Relaxed structures from a DFT study of these cases:
- the reaction HfBr* + F* + HBr(g) → HfBr2* + HF(g) at a top Hf atom (originally bonded to 6 F) on amorphous HfOF2
- the reaction HfBr2* + 2 F* → Hf vacancy + HfF2Br2(g) at a top Hf atom (originally bonded to 6 F) on amorphous HfOF2
- the reaction Hf* + 4 F* → Hf vacancy + HfF4(g) at a top Hf atom (originally bonded to 6 F) on amorphous HfOF2
- the reaction Hf* + 4 F* + 2 HBr(g) → Hf vacancy + HfF2Br2(g) + 2 HF(g) at a top Hf atom (originally bonded to 6 F) on amorphous HfOF2
- the reaction HfBr* + F* + SiBr4(g) → HfBr2* + SiFBr3(g) at a top Hf atom (originally bonded to 6 F) on amorphous HfOF2
- the reaction Hf* + 4 F* + 2 SiBr4(g) → Hf vacancy + HfF2Br2(g) + 2 SiFBr3(g) at a top Hf atom (originally bonded to 6 F) on amorphous HfOF2
- a top Hf atom (originally bonded to 6 F) carrying 1 Br (the surface has 1 F fewer) on amorphous HfOF2
- a top Hf atom (originally bonded to 6 F) carrying 2 Br (the surface has 2 F fewer) on amorphous HfOF2

They can include metastable forms and reference structures, such as a clean host or a free molecule. Learned potentials proposed many of the starting structures, and made any amorphous part.

A slab (Br2F50Hf26O26), relaxed in r2SCAN+rVV10 with the first 36 atoms held:
104
Lattice="11.8 0 0 0 11.8 0 0 0 32.5" pbc="T T F"
F 8.302 3.018 6
F 3.425 2.494 6.614
F 1.346 1.052 7.099
F 0.21 4.776 7.08
F 6.943 0.965 7.198
F 10.165 1.207 7.404
F 5.303 10.45 7.397
O 11.278 10.572 7.471
O 2.032 9.123 7.688
Hf 8.49 2.426 7.787
F 11.496 7.227 7.981
Hf 2.991 1.745 8.289
F 5.58 5.36 8.307
F 3.144 11.524 8.331
F 10.253 3.521 8.374
Hf 11.736 0.439 8.486
Hf 0.27 9.194 8.462
Hf 3.799 9.376 8.499
O 4.122 7.472 8.623
O 7.626 3.801 8.783
Hf 11.379 5.32 8.775
F 4.939 1.356 8.904
F 7.758 10.149 8.856
Hf 6.371 11.631 8.862
F 3.465 3.66 9.016
F 1.748 5.72 8.99
F 9.46 5.774 9.131
O 8.056 1.02 9.328
O 1.35 1.747 9.431
Hf 3.831 5.732 9.371
F 10.28 8.85 9.618
Hf 7.201 5.455 9.745
O 7.505 7.398 9.68
O 0.691 10.729 9.743
O 5.174 10.18 9.813
O 10.751 1.074 10.111
F 0.086 4.138 10.305
F 2.735 9.267 10.29
Hf 8.421 8.892 10.488
F 11.51 6.667 10.555
O 5.392 5.485 10.718
F 6.32 0.159 10.9
F 9.16 10.903 10.997
Hf 8.922 1.124 11.128
F 3.428 11.646 11.096
Hf 0.333 2.271 11.211
F 3.138 6.355 11.173
F 7.221 2.51 11.402
F 9.813 2.898 11.368
F 8.01 5.13 11.566
Hf 1.582 10.55 11.617
O 2.154 2.985 11.658
F 4.791 8.205 11.693
O 7.042 9.573 11.786
Hf 5.083 10.385 11.866
F 4.698 2.59 12.064
O 0.473 9.014 12.124
O 9.225 8.143 12.176
O 0.802 0.507 12.254
Hf 4.896 6.281 12.55
Hf 11.175 7.352 12.461
F 7.783 0.731 12.884
F 10.193 0.769 12.9
O 3.195 10.074 12.903
F 5.294 0.338 13.088
O 11.705 2.942 13.102
F 6.107 4.418 13.117
O 10.086 5.615 13.108
O 6.746 6.879 13.125
Hf 6.355 2.182 13.221
Hf 3.044 3.085 13.305
O 0.758 6.076 13.309
O 3.542 5.004 13.391
Hf 7.521 8.721 13.591
F 8.071 3.218 13.738
Hf 8.106 5.381 13.793
O 5.643 9.531 13.825
F 8.83 10.327 14.017
Hf 11.769 1.058 14.172
O 4.049 7.277 14.15
F 2.032 1.585 14.328
Hf 11.383 4.57 14.28
F 11.043 8.13 14.404
F 4.743 2.565 14.473
Hf 3.778 9.221 14.567
F 1.734 4.056 14.677
Hf 2.343 6.223 14.706
F 8.597 7.258 14.665
O 0.61 11.052 14.771
O 1.927 8.266 15.045
F 9.612 4.59 15.253
F 10.096 0.443 15.449
F 7.082 5.176 15.39
F 11.493 2.617 15.486
Hf 0.36 9.362 15.626
F 7.428 9.396 15.723
Br 6.851 1.069 15.781
F 0.395 5.788 15.753
Hf 8.627 10.984 16.031
F 10.176 9.677 16.225
F 3.752 10.254 16.172
F 3.041 5.734 16.399
F 0.794 9.487 17.455
Br 8.533 11.143 18.486

A slab (Br2F50Hf26O26), relaxed in r2SCAN+rVV10 with the first 36 atoms held:
104
Lattice="11.8 0 0 0 11.8 0 0 0 32.5" pbc="T T F"
F 8.302 3.018 6
F 3.425 2.494 6.614
F 1.346 1.052 7.099
F 0.21 4.776 7.08
F 6.943 0.965 7.198
F 10.165 1.207 7.404
F 5.303 10.45 7.397
O 11.278 10.572 7.471
O 2.032 9.123 7.688
Hf 8.49 2.426 7.787
F 11.496 7.227 7.981
Hf 2.991 1.745 8.289
F 5.58 5.36 8.307
F 3.144 11.524 8.331
F 10.253 3.521 8.374
Hf 11.736 0.439 8.486
Hf 0.27 9.194 8.462
Hf 3.799 9.376 8.499
O 4.122 7.472 8.623
O 7.626 3.801 8.783
Hf 11.379 5.32 8.775
F 4.939 1.356 8.904
F 7.758 10.149 8.856
Hf 6.371 11.631 8.862
F 3.465 3.66 9.016
F 1.748 5.72 8.99
F 9.46 5.774 9.131
O 8.056 1.02 9.328
O 1.35 1.747 9.431
Hf 3.831 5.732 9.371
F 10.28 8.85 9.618
Hf 7.201 5.455 9.745
O 7.505 7.398 9.68
O 0.691 10.729 9.743
O 5.174 10.18 9.813
O 10.751 1.074 10.111
F 0.086 4.139 10.304
F 2.735 9.27 10.29
Hf 8.422 8.893 10.48
F 11.501 6.671 10.568
O 5.39 5.482 10.719
F 6.325 0.155 10.903
F 9.156 10.902 11.001
Hf 8.92 1.123 11.133
F 3.431 11.649 11.103
Hf 0.334 2.271 11.21
F 3.133 6.351 11.172
F 7.22 2.5 11.411
F 9.81 2.897 11.368
F 8.012 5.123 11.563
Hf 1.58 10.551 11.618
O 2.155 2.988 11.659
F 4.789 8.199 11.688
O 7.039 9.563 11.775
Hf 5.079 10.389 11.865
F 4.7 2.58 12.072
O 0.468 9.019 12.122
O 9.22 8.16 12.181
O 0.808 0.511 12.252
Hf 4.882 6.278 12.549
Hf 11.173 7.36 12.477
F 7.788 0.725 12.9
F 10.2 0.753 12.887
O 3.192 10.065 12.902
F 5.302 0.337 13.1
O 11.702 2.944 13.098
F 6.111 4.395 13.123
O 10.094 5.609 13.1
O 6.737 6.852 13.12
Hf 6.358 2.177 13.235
Hf 3.047 3.084 13.306
O 0.758 6.092 13.319
O 3.542 5.004 13.395
Hf 7.5 8.687 13.563
F 8.088 3.207 13.734
Hf 8.113 5.361 13.788
O 5.641 9.545 13.8
Hf 11.771 1.065 14.172
O 4.052 7.282 14.154
F 8.67 10.277 14.224
F 2.035 1.59 14.328
Hf 11.389 4.571 14.281
F 11.037 8.173 14.421
F 4.74 2.556 14.48
F 8.626 7.24 14.619
Hf 3.782 9.233 14.571
F 1.735 4.062 14.673
Hf 2.345 6.233 14.715
O 0.613 11.064 14.775
O 1.93 8.273 15.043
F 9.615 4.586 15.249
F 10.098 0.485 15.421
F 7.092 5.18 15.389
F 11.508 2.631 15.486
Hf 0.376 9.382 15.648
Br 6.875 1.148 15.843
F 0.395 5.791 15.757
F 3.645 10.332 16.127
Hf 8.657 11.085 16.202
F 10.223 9.778 16.322
F 3.042 5.739 16.406
Br 7.035 9.078 16.514
F 0.853 9.48 17.468
F 8.865 11.501 18.01

A slab (Br2F50Hf26O26), relaxed in r2SCAN+rVV10 with the first 36 atoms held:
104
Lattice="11.8 0 0 0 11.8 0 0 0 32.5" pbc="T T F"
F 8.302 3.018 6
F 3.425 2.494 6.614
F 1.346 1.052 7.099
F 0.21 4.776 7.08
F 6.943 0.965 7.198
F 10.165 1.207 7.404
F 5.303 10.45 7.397
O 11.278 10.572 7.471
O 2.032 9.123 7.688
Hf 8.49 2.426 7.787
F 11.496 7.227 7.981
Hf 2.991 1.745 8.289
F 5.58 5.36 8.307
F 3.144 11.524 8.331
F 10.253 3.521 8.374
Hf 11.736 0.439 8.486
Hf 0.27 9.194 8.462
Hf 3.799 9.376 8.499
O 4.122 7.472 8.623
O 7.626 3.801 8.783
Hf 11.379 5.32 8.775
F 4.939 1.356 8.904
F 7.758 10.149 8.856
Hf 6.371 11.631 8.862
F 3.465 3.66 9.016
F 1.748 5.72 8.99
F 9.46 5.774 9.131
O 8.056 1.02 9.328
O 1.35 1.747 9.431
Hf 3.831 5.732 9.371
F 10.28 8.85 9.618
Hf 7.201 5.455 9.745
O 7.505 7.398 9.68
O 0.691 10.729 9.743
O 5.174 10.18 9.813
O 10.751 1.074 10.111
F 0.113 4.133 10.291
F 2.743 9.282 10.298
Hf 8.432 8.902 10.445
F 11.465 6.677 10.627
O 5.387 5.467 10.715
F 6.286 0.163 10.896
F 9.153 10.903 10.969
Hf 8.913 1.136 11.119
Hf 0.328 2.266 11.226
F 3.119 6.313 11.182
F 3.431 11.627 11.157
F 9.789 2.92 11.319
F 7.215 2.488 11.442
F 8.014 5.11 11.561
F 4.788 8.162 11.641
Hf 1.578 10.566 11.625
O 2.147 2.949 11.723
O 7.03 9.566 11.712
Hf 5.067 10.345 11.867
F 4.694 2.503 12.127
O 0.476 9.037 12.133
O 9.217 8.21 12.193
O 0.788 0.504 12.277
Hf 4.865 6.251 12.545
Hf 11.184 7.399 12.546
F 7.796 0.663 12.849
F 10.182 0.75 12.817
O 3.199 10.013 12.958
F 5.329 0.252 13.142
O 11.623 2.984 13.085
F 6.111 4.349 13.14
O 6.731 6.809 13.083
O 10.048 5.69 13.175
Hf 6.375 2.118 13.276
O 0.736 6.083 13.332
Hf 3.057 3.026 13.36
O 3.56 4.958 13.419
Hf 7.501 8.652 13.458
F 8.097 3.192 13.76
Hf 8.079 5.341 13.816
O 5.638 9.435 13.759
O 4.029 7.297 14.114
Hf 11.648 1.104 14.191
Hf 11.356 4.585 14.3
F 1.951 1.572 14.354
F 8.259 10.288 14.442
F 4.76 2.464 14.535
F 11.117 8.289 14.496
Hf 3.795 9.226 14.639
F 1.715 4.033 14.665
Hf 2.349 6.184 14.714
F 8.509 7.309 14.688
O 0.256 11.141 14.877
O 1.942 8.177 15.012
F 6.975 1.21 15.103
F 9.712 0.754 15.279
F 9.577 4.591 15.275
F 7.046 5.196 15.41
F 11.458 2.669 15.508
Hf 0.562 9.433 15.744
F 0.412 5.75 15.779
F 2.59 10.378 15.832
Hf 8.128 11.619 16.098
F 3.087 5.718 16.398
Br 5.82 10.32 16.664
Br 9.766 9.838 17.089
F 0.852 9.205 17.598
F 8.063 0.759 17.708

A slab (Br2F50Hf26O26), relaxed in r2SCAN+rVV10 with the first 36 atoms held:
104
Lattice="11.8 0 0 0 11.8 0 0 0 32.5" pbc="T T F"
F 8.302 3.018 6
F 3.425 2.494 6.614
F 1.346 1.052 7.099
F 0.21 4.776 7.08
F 6.943 0.965 7.198
F 10.165 1.207 7.404
F 5.303 10.45 7.397
O 11.278 10.572 7.471
O 2.032 9.123 7.688
Hf 8.49 2.426 7.787
F 11.496 7.227 7.981
Hf 2.991 1.745 8.289
F 5.58 5.36 8.307
F 3.144 11.524 8.331
F 10.253 3.521 8.374
Hf 11.736 0.439 8.486
Hf 0.27 9.194 8.462
Hf 3.799 9.376 8.499
O 4.122 7.472 8.623
O 7.626 3.801 8.783
Hf 11.379 5.32 8.775
F 4.939 1.356 8.904
F 7.758 10.149 8.856
Hf 6.371 11.631 8.862
F 3.465 3.66 9.016
F 1.748 5.72 8.99
F 9.46 5.774 9.131
O 8.056 1.02 9.328
O 1.35 1.747 9.431
Hf 3.831 5.732 9.371
F 10.28 8.85 9.618
Hf 7.201 5.455 9.745
O 7.505 7.398 9.68
O 0.691 10.729 9.743
O 5.174 10.18 9.813
O 10.751 1.074 10.111
F 0.119 4.129 10.293
F 2.735 9.271 10.291
Hf 8.419 8.896 10.489
F 11.482 6.658 10.584
O 5.391 5.474 10.717
F 6.259 0.185 10.887
F 9.174 10.9 10.969
Hf 8.938 1.129 11.109
F 3.413 11.648 11.098
Hf 0.344 2.27 11.225
F 3.131 6.314 11.184
F 9.819 2.912 11.347
F 7.246 2.504 11.463
F 8.005 5.13 11.57
Hf 1.564 10.554 11.616
O 2.168 2.94 11.734
F 4.781 8.175 11.664
O 7.039 9.591 11.778
Hf 5.056 10.367 11.852
F 4.736 2.542 12.134
O 0.453 9.02 12.118
O 9.208 8.159 12.189
O 0.785 0.503 12.278
Hf 11.151 7.373 12.488
Hf 4.899 6.256 12.555
F 7.794 0.625 12.796
F 10.182 0.778 12.885
O 3.161 10.074 12.898
F 5.303 0.274 13.123
O 11.667 2.95 13.104
F 6.125 4.42 13.143
O 10.053 5.641 13.144
O 6.739 6.885 13.126
Hf 6.4 2.086 13.275
O 0.732 6.081 13.32
Hf 3.093 3.043 13.362
O 3.56 4.968 13.419
Hf 7.496 8.743 13.586
F 8.048 3.172 13.835
Hf 8.075 5.386 13.82
O 5.591 9.485 13.762
O 4.024 7.261 14.135
F 8.832 10.327 14.056
Hf 11.731 1.077 14.185
Hf 11.362 4.576 14.288
F 2.009 1.573 14.359
F 11.013 8.19 14.431
F 4.827 2.477 14.547
Hf 3.744 9.204 14.552
F 1.725 4.047 14.669
Hf 2.328 6.21 14.699
F 8.538 7.3 14.701
O 0.488 11.072 14.841
F 7.043 0.934 15.032
O 1.894 8.267 15.017
F 9.594 4.59 15.272
F 9.924 0.588 15.391
F 7.069 5.207 15.428
F 11.486 2.632 15.502
F 7.189 9.666 15.646
Hf 0.363 9.371 15.697
F 0.384 5.779 15.763
Hf 8.281 11.335 15.86
F 3.84 10.268 16.13
F 3.018 5.751 16.403
Br 9.899 9.586 17.116
F 1.157 9.524 17.403
Br 7.589 0.311 18.09

A slab (Br2F50Hf26O26), relaxed in r2SCAN+rVV10 with the first 36 atoms held:
104
Lattice="11.8 0 0 0 11.8 0 0 0 32.5" pbc="T T F"
F 8.302 3.018 6
F 3.425 2.494 6.614
F 1.346 1.052 7.099
F 0.21 4.776 7.08
F 6.943 0.965 7.198
F 10.165 1.207 7.404
F 5.303 10.45 7.397
O 11.278 10.572 7.471
O 2.032 9.123 7.688
Hf 8.49 2.426 7.787
F 11.496 7.227 7.981
Hf 2.991 1.745 8.289
F 5.58 5.36 8.307
F 3.144 11.524 8.331
F 10.253 3.521 8.374
Hf 11.736 0.439 8.486
Hf 0.27 9.194 8.462
Hf 3.799 9.376 8.499
O 4.122 7.472 8.623
O 7.626 3.801 8.783
Hf 11.379 5.32 8.775
F 4.939 1.356 8.904
F 7.758 10.149 8.856
Hf 6.371 11.631 8.862
F 3.465 3.66 9.016
F 1.748 5.72 8.99
F 9.46 5.774 9.131
O 8.056 1.02 9.328
O 1.35 1.747 9.431
Hf 3.831 5.732 9.371
F 10.28 8.85 9.618
Hf 7.201 5.455 9.745
O 7.505 7.398 9.68
O 0.691 10.729 9.743
O 5.174 10.18 9.813
O 10.751 1.074 10.111
F 0.098 4.174 10.299
F 2.799 9.286 10.322
Hf 8.429 8.898 10.439
F 11.41 6.571 10.551
O 5.39 5.485 10.726
F 6.305 0.146 10.89
F 9.18 10.879 11.004
Hf 8.953 1.105 11.121
Hf 0.367 2.32 11.157
F 3.14 6.348 11.188
F 3.422 11.579 11.201
F 7.273 2.474 11.442
F 9.842 2.872 11.435
O 2.199 3.094 11.619
F 8.011 5.11 11.563
F 4.867 8.187 11.714
O 0.522 8.75 11.841
O 7.047 9.532 11.776
Hf 5.035 10.319 11.847
Hf 1.532 10.464 11.752
O 0.896 0.615 12.055
F 4.717 2.485 12.062
O 9.21 8.126 12.165
Hf 11.207 7.254 12.459
Hf 4.851 6.251 12.565
F 7.808 0.611 12.839
F 10.2 0.671 12.997
O 3.272 9.938 12.973
F 5.313 0.226 13.079
O 11.792 2.869 13.084
F 6.149 4.309 13.119
O 10.071 5.505 13.144
Hf 6.368 2.078 13.234
O 6.72 6.773 13.155
Hf 3.067 3.041 13.271
O 0.741 5.988 13.331
O 3.585 4.957 13.445
Hf 7.59 8.531 13.453
O 0.65 10.686 13.69
F 8.06 3.08 13.844
Hf 8.104 5.237 13.83
Hf 0.134 0.916 14.002
O 5.784 9.56 14.001
O 3.935 7.342 14.053
F 2.15 1.44 14.269
Hf 11.369 4.431 14.312
F 11.036 8.324 14.269
F 4.777 2.485 14.475
F 1.76 3.947 14.679
Hf 2.317 6.163 14.718
F 8.615 7.174 14.653
Hf 3.647 9.211 14.766
F 8.155 9.998 14.848
F 6.743 0.939 15.027
O 1.847 8.155 15.086
F 9.584 4.481 15.281
F 11.391 2.453 15.373
F 7.073 5.14 15.427
Hf 0.427 9.593 15.38
F 4.477 11.202 15.471
Hf 6.414 10.827 15.627
F 11.539 11.624 15.728
F 0.4 5.627 15.766
F 2.252 10.364 15.945
F 3.082 5.71 16.393
Br 5.334 8.627 16.846
F 11.162 9.23 16.91
Br 7.435 11.329 17.822

A slab (Br2F50Hf26O26), relaxed in r2SCAN+rVV10 with the first 36 atoms held:
104
Lattice="11.8 0 0 0 11.8 0 0 0 32.5" pbc="T T F"
F 8.302 3.018 6
F 3.425 2.494 6.614
F 1.346 1.052 7.099
F 0.21 4.776 7.08
F 6.943 0.965 7.198
F 10.165 1.207 7.404
F 5.303 10.45 7.397
O 11.278 10.572 7.471
O 2.032 9.123 7.688
Hf 8.49 2.426 7.787
F 11.496 7.227 7.981
Hf 2.991 1.745 8.289
F 5.58 5.36 8.307
F 3.144 11.524 8.331
F 10.253 3.521 8.374
Hf 11.736 0.439 8.486
Hf 0.27 9.194 8.462
Hf 3.799 9.376 8.499
O 4.122 7.472 8.623
O 7.626 3.801 8.783
Hf 11.379 5.32 8.775
F 4.939 1.356 8.904
F 7.758 10.149 8.856
Hf 6.371 11.631 8.862
F 3.465 3.66 9.016
F 1.748 5.72 8.99
F 9.46 5.774 9.131
O 8.056 1.02 9.328
O 1.35 1.747 9.431
Hf 3.831 5.732 9.371
F 10.28 8.85 9.618
Hf 7.201 5.455 9.745
O 7.505 7.398 9.68
O 0.691 10.729 9.743
O 5.174 10.18 9.813
O 10.751 1.074 10.111
F 0.103 4.181 10.303
F 2.793 9.28 10.309
F 11.432 6.582 10.533
Hf 8.42 8.896 10.482
O 5.413 5.474 10.749
F 6.366 0.108 10.892
F 9.165 10.877 11.013
Hf 8.942 1.11 11.117
Hf 0.374 2.323 11.149
F 3.147 6.326 11.188
F 3.425 11.582 11.176
F 9.834 2.882 11.424
F 7.264 2.508 11.495
F 8.051 5.052 11.541
O 2.212 3.1 11.622
F 4.852 8.161 11.688
Hf 1.56 10.491 11.737
O 0.562 8.746 11.822
O 7.047 9.469 11.83
Hf 5.053 10.295 11.865
O 0.931 0.636 12.054
F 4.76 2.541 12.108
O 9.235 8.084 12.191
Hf 11.244 7.299 12.428
Hf 4.872 6.282 12.586
F 7.838 0.667 12.831
O 3.255 9.954 12.948
F 5.316 0.234 13.033
F 10.22 0.71 12.969
O 10.125 5.385 12.972
O 0.008 2.881 13.076
O 6.77 6.724 13.198
Hf 6.38 2.036 13.305
Hf 3.086 3.057 13.271
F 6.21 4.327 13.312
O 0.728 6.009 13.361
O 3.602 4.974 13.451
Hf 8.267 5.211 13.601
Hf 7.636 8.538 13.578
O 0.586 10.693 13.642
F 8.084 3.099 13.92
Hf 0.141 0.922 13.988
O 5.715 9.484 13.96
O 3.944 7.352 14.07
F 2.144 1.467 14.273
Hf 11.403 4.421 14.307
F 11.037 8.328 14.256
F 8.152 10.49 14.278
F 4.769 2.468 14.516
F 8.725 6.932 14.594
F 1.755 3.967 14.666
Hf 2.326 6.2 14.729
Hf 3.686 9.26 14.773
F 6.747 0.872 15.024
O 1.854 8.182 15.106
F 9.515 4.568 15.209
F 11.352 2.51 15.363
Hf 0.443 9.621 15.352
F 4.612 11.194 15.413
F 7.444 8.75 15.646
Hf 6.545 10.659 15.633
F 11.586 11.669 15.726
F 0.382 5.61 15.784
F 2.253 10.484 15.807
F 3.092 5.667 16.38
F 11.153 9.268 16.866
Br 4.902 8.813 17.092
Br 7.618 11.286 17.776

A slab (Br2F50Hf26O26), relaxed in r2SCAN+rVV10 with the first 36 atoms held:
104
Lattice="11.8 0 0 0 11.8 0 0 0 32.5" pbc="T T F"
F 8.302 3.018 6
F 3.425 2.494 6.614
F 1.346 1.052 7.099
F 0.21 4.776 7.08
F 6.943 0.965 7.198
F 10.165 1.207 7.404
F 5.303 10.45 7.397
O 11.278 10.572 7.471
O 2.032 9.123 7.688
Hf 8.49 2.426 7.787
F 11.496 7.227 7.981
Hf 2.991 1.745 8.289
F 5.58 5.36 8.307
F 3.144 11.524 8.331
F 10.253 3.521 8.374
Hf 11.736 0.439 8.486
Hf 0.27 9.194 8.462
Hf 3.799 9.376 8.499
O 4.122 7.472 8.623
O 7.626 3.801 8.783
Hf 11.379 5.32 8.775
F 4.939 1.356 8.904
F 7.758 10.149 8.856
Hf 6.371 11.631 8.862
F 3.465 3.66 9.016
F 1.748 5.72 8.99
F 9.46 5.774 9.131
O 8.056 1.02 9.328
O 1.35 1.747 9.431
Hf 3.831 5.732 9.371
F 10.28 8.85 9.618
Hf 7.201 5.455 9.745
O 7.505 7.398 9.68
O 0.691 10.729 9.743
O 5.174 10.18 9.813
O 10.751 1.074 10.111
F 0.086 4.172 10.301
F 2.801 9.293 10.323
F 11.417 6.573 10.546
Hf 8.432 8.894 10.451
O 5.389 5.486 10.725
F 6.302 0.148 10.896
F 9.167 10.885 11.013
Hf 8.953 1.113 11.121
Hf 0.37 2.317 11.156
F 3.142 6.364 11.185
F 3.443 11.591 11.216
F 7.264 2.494 11.405
F 9.855 2.873 11.449
O 2.203 3.104 11.58
F 8.01 5.116 11.564
F 4.872 8.192 11.727
O 0.515 8.751 11.844
O 7.044 9.533 11.787
Hf 5.039 10.325 11.845
Hf 1.534 10.456 11.755
F 4.696 2.467 12.041
O 0.908 0.61 12.056
O 9.205 8.115 12.17
Hf 11.204 7.246 12.457
Hf 4.846 6.25 12.562
F 7.815 0.673 12.847
F 10.217 0.681 12.989
O 3.28 9.924 12.962
F 5.374 0.217 13.118
O 0.037 2.867 13.088
F 6.127 4.317 13.097
O 10.08 5.494 13.132
Hf 6.362 2.132 13.207
O 6.714 6.774 13.154
Hf 3.035 3.042 13.251
O 0.743 5.972 13.323
O 3.568 4.956 13.427
Hf 7.565 8.538 13.469
O 0.658 10.678 13.701
F 8.078 3.115 13.786
Hf 8.112 5.251 13.819
Hf 0.146 0.906 14.005
O 5.813 9.578 14.046
O 3.95 7.33 14.074
F 2.155 1.434 14.272
Hf 11.369 4.426 14.31
F 11.056 8.274 14.285
F 4.742 2.51 14.44
F 8.609 7.149 14.65
F 1.764 3.944 14.697
Hf 2.314 6.148 14.715
Hf 3.615 9.19 14.766
O 1.831 8.141 15.049
F 6.715 1.119 15.051
Br 8.724 10.269 15.166
F 9.585 4.49 15.278
F 4.29 11.291 15.315
F 11.368 2.444 15.362
F 7.06 5.102 15.401
Hf 0.418 9.576 15.392
Hf 6.217 11.028 15.607
F 0.394 5.627 15.76
F 11.599 11.629 15.755
F 2.228 10.299 16.007
F 3.068 5.72 16.401
Br 5.224 8.805 16.911
F 11.224 9.203 16.968
F 6.609 11.509 17.377
